Relaxed structures: amorphous Co56Fe16P16Hf12

A learned potential made each cell by melting and quenching, and DFT then relaxed it at 0 K.

A cell of the glass, with its volume free (56 Co, 16 Fe, 12 Hf and 16 P atoms), relaxed in r2SCAN:
100
Lattice="10.6941 0 0 0 10.6941 0 0 0 10.6941" pbc="T T T"
Co 9.048 2.039 0.007
Hf 5.811 9.578 0.128
Fe 5.428 4.653 0.233
Fe 4.003 0.97 0.257
Hf 1.748 2.928 0.315
Co 4.951 7.198 0.534
Co 0.719 9.202 0.462
P 1.955 0.256 0.642
P 7.477 0.744 0.812
P 3.083 5.37 0.868
Co 0.853 5.311 1.252
Co 2.547 7.545 1.332
P 7.291 7.815 1.35
Co 4.396 2.977 1.361
Co 9.001 5.912 1.365
Co 6.933 3.087 1.653
Co 9.908 3.418 1.742
Co 0.045 7.401 1.884
Fe 3.681 9.629 1.869
Fe 0.091 0.967 2.082
Fe 6.629 5.781 2.108
Co 7.752 9.766 2.236
P 9.924 9.423 2.271
Hf 5.571 1.064 2.587
Co 2.765 1.343 2.561
Co 4.338 6.213 2.581
Co 8.506 1.455 2.659
Co 2.836 4.113 2.682
P 1.024 2.992 2.925
P 8.276 4.229 2.865
Fe 1.53 9.751 2.998
Fe 5.585 8.541 3.086
Fe 1.732 6.258 3.209
Co 5.406 4.08 3.336
Co 10.2 5.447 3.498
Hf 8.378 7.491 3.741
Co 3.235 8.014 3.87
Co 0.17 8.053 4.031
Co 7.234 2.644 4.281
Fe 1.388 1.195 4.481
Co 5.868 6.514 4.516
Co 6.722 10.324 4.492
Co 3.795 2.616 4.564
Hf 9.46 10.486 4.59
Hf 9.755 2.9 4.705
Co 7.738 5.133 4.684
Hf 3.826 10.387 4.758
Co 1.281 4.254 4.854
Hf 3.582 5.322 4.944
P 5.66 1.551 5.299
Fe 1.322 9.439 5.514
Co 1.233 6.7 5.571
Fe 5.874 4.045 5.794
Co 5.325 8.349 5.887
Fe 7.614 8.775 5.943
Co 9.882 5.304 6.022
P 3.176 7.894 6.13
P 9.988 8.274 6.157
Co 7.95 1.379 6.415
Co 1.971 2.671 6.396
Co 10.575 1.048 6.557
P 1.961 0.534 6.685
Co 8.055 3.843 6.672
Co 4.037 1.405 6.899
Fe 6.006 10.499 6.869
Hf 7.11 6.373 6.994
Co 4.036 3.773 7.142
Co 1.983 5.099 7.102
Co 4.482 6.133 7.2
Co 3.285 9.701 7.389
Co 8.905 10.028 7.362
Co 6.065 2.234 7.684
Co 0.139 6.608 7.739
Hf 10.506 3.351 7.807
Co 2.397 7.286 8.104
Co 8.956 7.788 8.156
Hf 0.687 9.477 8.33
Co 6.889 8.926 8.372
P 9.529 1.01 8.525
P 2.299 3.425 8.539
Co 6.137 4.395 8.525
Fe 4.687 8.304 8.477
Co 8.096 2.833 8.721
Co 8.929 5.253 8.651
Co 4.827 0.236 8.867
Co 2.403 1.105 8.877
Co 7.335 0.491 9.011
P 5.481 6.389 9.214
Co 4.276 2.705 9.302
Co 3.603 5.149 9.317
Co 1.118 5.248 9.414
Fe 7.56 6.873 9.964
Co 3.118 9.315 10.025
P 1.575 7.484 10.089
Co 0.209 0.787 10.182
Fe 10.085 6.953 10.187
Co 6.205 2.178 10.309
Hf 8.979 9.549 10.375
P 10.06 4.402 10.473
Co 7.788 4.374 10.581

A cell of the glass, with its volume free (56 Co, 16 Fe, 12 Hf and 16 P atoms), relaxed in r2SCAN:
100
Lattice="10.7086 0 0 0 10.7086 0 0 0 10.7086" pbc="T T T"
P 7.998 4.064 0.105
Co 9.492 2.553 0.182
Hf 9.94 7.671 0.309
Co 6.759 2.202 0.357
Co 4.492 2.569 0.476
Co 10.058 10.69 0.496
Hf 5.595 9.83 0.551
Co 3.846 7.393 0.676
P 8.2 9.565 0.675
Co 3.903 4.819 0.811
Fe 1.754 5.552 1.14
Co 2.122 3.108 1.351
Co 1.786 0.619 1.496
Co 6.24 4.315 1.5
Co 7.966 0.786 1.636
P 5.456 6.279 1.671
Co 7.359 7.779 1.731
Co 10.4 4.523 1.899
Co 1.516 7.807 1.909
Co 3.181 9.38 1.869
Co 4.117 0.95 2.074
Co 8.193 5.609 2.072
P 0.506 9.73 2.146
Co 8.324 3.228 2.34
Hf 10.38 1.712 2.713
Fe 6.247 1.974 2.741
Co 5.19 8.153 2.744
Co 9.894 6.937 2.759
Co 3.431 6.356 2.901
Co 9.025 9.617 2.856
Hf 4.409 3.888 3.246
Fe 6.564 10.113 3.158
Fe 2.405 1.966 3.369
Fe 1.633 4.148 3.427
Co 6.238 5.977 3.725
Co 1.197 6.313 3.652
P 4.276 9.787 3.79
Co 1.892 10.516 3.997
P 7.119 3.984 4.067
Fe 8.105 7.587 4.066
Co 0.291 8.562 4.082
Co 8.047 1.163 4.175
Hf 9.658 4.807 4.443
Co 2.786 8.176 4.351
Fe 4.339 1.196 4.458
P 8.124 9.763 4.997
Co 10.179 10.704 5.057
Co 0.847 2.423 5.185
Co 6.036 2.506 5.289
Co 3.42 5.763 5.316
Co 3.229 3.178 5.392
Hf 5.442 7.836 5.397
P 9.482 2.235 5.514
Co 6.057 10.535 5.483
P 1.286 4.531 5.707
Co 1.175 7.009 5.809
Co 3.625 10.006 5.914
P 2.089 0.875 6.013
Fe 5.686 4.97 5.959
Fe 9.781 8.035 6.135
Fe 7.951 6.25 6.155
Co 1.15 9.418 6.192
Co 8.079 3.8 6.396
Co 3.014 7.945 6.869
Hf 7.798 0.932 6.974
Fe 4.474 1.449 6.956
Co 10.254 5.792 6.996
Co 7.688 8.859 6.964
Co 0.117 0.977 7.264
Co 2.109 2.568 7.444
P 6.2 3.061 7.449
Co 4.099 4.044 7.483
Fe 2.089 5.399 7.578
Co 4.529 6.496 7.633
Hf 10.411 3.459 7.894
Co 6.716 6.864 7.98
Hf 5.373 9.636 8.013
Fe 2.341 10.305 8.083
Co 1.051 7.767 8.253
Co 8.259 5.052 8.489
Co 9.094 7.197 8.456
Hf 10.048 9.616 8.503
Co 7.771 2.77 8.934
P 3.491 2.013 9.047
P 9.408 1.306 9.095
Fe 5.619 1.385 9.183
Co 3.343 8.529 9.223
Co 0.426 5.689 9.419
Co 7.59 0.136 9.543
Hf 5.621 4.638 9.549
Co 3.242 6.028 9.487
Co 2.502 3.871 9.641
Co 7.432 8.47 9.638
P 5.313 7.518 9.669
Hf 1.142 1.414 9.917
Fe 3.466 0.14 10.349
P 1.722 7.356 10.379
Fe 7.617 6.272 10.456
P 0.488 3.866 10.604
Co 1.451 9.486 10.564

A cell of the glass, with its volume free (56 Co, 16 Fe, 12 Hf and 16 P atoms), relaxed in r2SCAN:
100
Lattice="10.6886 0 0 0 10.6886 0 0 0 10.6886" pbc="T T T"
Co 3.66 5.791 0.052
Fe 6.659 6.176 0.057
Co 0.513 8.794 0.211
Co 6.712 0.064 0.33
Co 8.578 1.949 0.384
Co 6.964 8.452 0.366
Co 6.028 2.423 0.638
Co 0.179 0.486 0.738
Co 3.527 3.426 0.745
Co 1.559 4.648 0.865
Co 4.492 9.468 0.906
P 10.517 2.697 1.049
Co 4.043 1.174 1.395
Fe 8.826 9.97 1.418
Fe 8.514 5.025 1.585
Hf 2.45 7.491 1.551
Co 10.608 6.385 1.763
Hf 5.582 4.586 1.88
Co 2.216 10.073 1.952
P 7.35 1.147 2.067
Fe 5.206 7.279 2.137
Co 1.613 2.042 2.265
P 10.604 8.707 2.288
Hf 7.906 7.486 2.578
Co 9.556 1.515 2.705
Fe 2.926 5.026 2.74
Co 6.435 9.803 2.683
Co 7.674 3.201 2.846
P 3.619 2.821 2.944
Fe 0.199 4.139 2.863
P 4.188 9.269 3.021
Co 0.52 10.558 3.443
Fe 5.498 1.745 3.494
Fe 3.03 0.628 3.803
Co 9.111 5.482 3.836
P 1.249 6.132 3.77
Fe 9.03 9.647 3.756
P 4.568 6.077 3.934
Co 6.75 5.514 3.966
Co 10.31 7.517 4.136
P 0.469 2.108 4.179
Fe 7.599 0.956 4.363
Co 5.558 7.949 4.414
Co 4.648 3.967 4.53
Fe 9.248 3.273 4.644
Hf 2.178 8.597 4.646
Co 2.203 3.294 4.754
Co 5.095 10.321 4.849
P 6.793 3.445 4.913
P 7.17 9.4 4.95
Co 9.693 0.821 5.252
Co 2.856 5.784 5.31
Co 7.959 7.291 5.376
Co 0.218 5.22 5.515
Fe 1.323 0.571 5.597
Co 3.886 1.774 5.635
Co 6.242 1.553 6.054
Co 8.263 4.887 6.072
Hf 9.859 9.037 6.208
Hf 5.605 5.984 6.343
P 3.305 10.335 6.251
Co 0.126 2.81 6.46
Fe 8.504 2.215 6.747
Co 3.764 8.106 6.716
Co 3.826 4.042 6.821
Co 1.27 7.054 6.779
Co 6.029 8.671 6.778
P 1.745 4.283 6.87
Co 7.681 10.54 6.995
Co 9.435 6.515 7.148
Co 6.53 3.709 7.184
Co 1.525 9.485 7.162
Co 4.9 0.168 7.608
Co 10.292 0.552 7.591
P 4.821 2.371 7.594
Hf 2.183 1.677 7.826
Fe 3.163 6.106 7.959
Co 7.902 8.012 8.061
Co 8.872 4.054 8.34
Fe 0.283 5.234 8.325
Co 7.342 5.793 8.383
Co 0.017 8.166 8.524
Co 5.384 7.171 8.64
Hf 6.956 1.695 8.929
Co 6.255 9.473 9.007
Co 10.159 2.23 9.162
Co 2.364 4.21 9.214
Hf 2.952 8.563 9.183
P 0.83 10.331 9.201
Hf 5.145 4.376 9.275
Hf 8.882 10.016 9.472
Co 4.03 2.037 9.595
P 4.736 0.11 9.923
Co 1.27 6.474 10.038
Hf 9.228 6.831 10.186
Fe 1.673 2.283 10.439
Co 7.591 4.064 10.399
Co 2.525 0.098 10.484
Co 10.177 4.42 10.485
P 4.822 7.597 10.676

A cell of the glass, with its volume free (56 Co, 16 Fe, 12 Hf and 16 P atoms), relaxed in r2SCAN:
100
Lattice="10.6886 0 0 0 10.6886 0 0 0 10.6886" pbc="T T T"
Co 0.326 0.897 0.088
Fe 6.506 4.38 0.062
Co 7.624 8.89 0.055
Hf 4.689 9.043 0.106
Fe 8.397 2.189 0.261
Fe 3.975 2.982 0.327
Co 10.653 3.186 0.645
Co 9.28 10.392 0.551
Co 8.365 6.491 0.751
Co 1.072 9.166 0.907
Fe 2.129 4.381 1.03
Co 6.953 0.379 1.124
Co 4.554 0.792 1.094
Fe 0.118 6.025 1.085
Co 2.594 7.023 1.445
Co 8.596 4.166 1.743
Co 4.407 5.107 1.73
P 6.69 8.177 1.794
Co 9.501 8.155 1.889
Hf 1.83 1.672 2.119
Fe 6.649 5.746 2.139
Hf 6.176 2.881 2.327
Fe 4.671 7.399 2.29
P 0.065 4.162 2.594
Co 8.083 9.72 2.748
Hf 9.38 1.675 2.781
Co 10.629 10.003 2.845
Hf 2.85 9.597 2.944
Co 5.595 9.961 2.929
Fe 0.778 7.56 2.957
Co 9.154 6.113 3.118
P 4.281 1.159 3.177
Co 3.407 3.463 3.158
Co 2.002 5.321 3.185
P 7.125 0.634 3.939
Co 6.981 7.417 3.935
P 7.35 4.811 4.076
Co 2.836 7.393 4.122
Co 0.961 3.082 4.255
Co 9.331 8.087 4.326
P 4.952 8.383 4.322
Co 9.375 4.058 4.373
Hf 4.745 5.451 4.379
Co 7.471 2.625 4.531
Co 0.709 0.625 4.553
Fe 2.794 1.617 4.837
Co 4.959 2.612 4.754
Co 9.205 10.284 4.902
Fe 0.956 8.958 5.056
Co 4.733 0.048 5.188
Co 6.854 9.537 5.245
Hf 0.392 6.139 5.382
Co 8.24 6.181 5.6
Co 9.468 1.77 5.73
Fe 2.452 4.214 5.863
Co 6.402 4.284 6.023
P 10.593 3.626 6.099
P 2.965 6.63 6.127
Fe 3.768 8.787 6.135
Co 5.766 7.266 6.178
Co 2.301 10.511 6.314
Co 1.264 2.056 6.614
Hf 6.657 1.639 6.74
P 4.482 3.381 6.684
Co 10.039 8.218 6.701
Co 0.057 10.53 6.879
Co 8.595 3.913 7.024
Co 7.753 8.244 6.967
P 8.42 10.46 7.017
Co 3.981 1.293 7.114
Co 4.359 5.405 7.173
Co 1.709 8.307 7.378
P 9.308 6.109 7.503
Co 5.553 9.818 7.522
Co 0.334 4.613 7.888
Co 2.232 6.089 8.062
Hf 6.643 5.639 8.165
Fe 2.62 3.535 8.347
Co 4.388 7.636 8.393
Co 3.294 9.8 8.436
Hf 9.842 1.762 8.5
Fe 1.973 1.054 8.558
Co 7.475 3.057 8.849
Co 5.038 3.355 8.805
Co 0.132 7.071 8.84
Co 9.16 9.531 8.818
P 6.5 8.371 8.911
Co 8.374 7.242 9.113
Fe 0.756 9.749 9.079
Co 7.406 0.435 9.301
Co 4.804 0.716 9.253
Hf 9.219 4.705 9.805
P 1.208 5.337 9.832
Fe 2.24 7.881 9.896
Hf 3.956 5.598 9.958
P 1.827 2.463 10.298
P 6.083 2.037 10.446
Co 6.165 6.785 10.539
P 9.905 8.158 10.462
Co 2.622 0.007 10.669
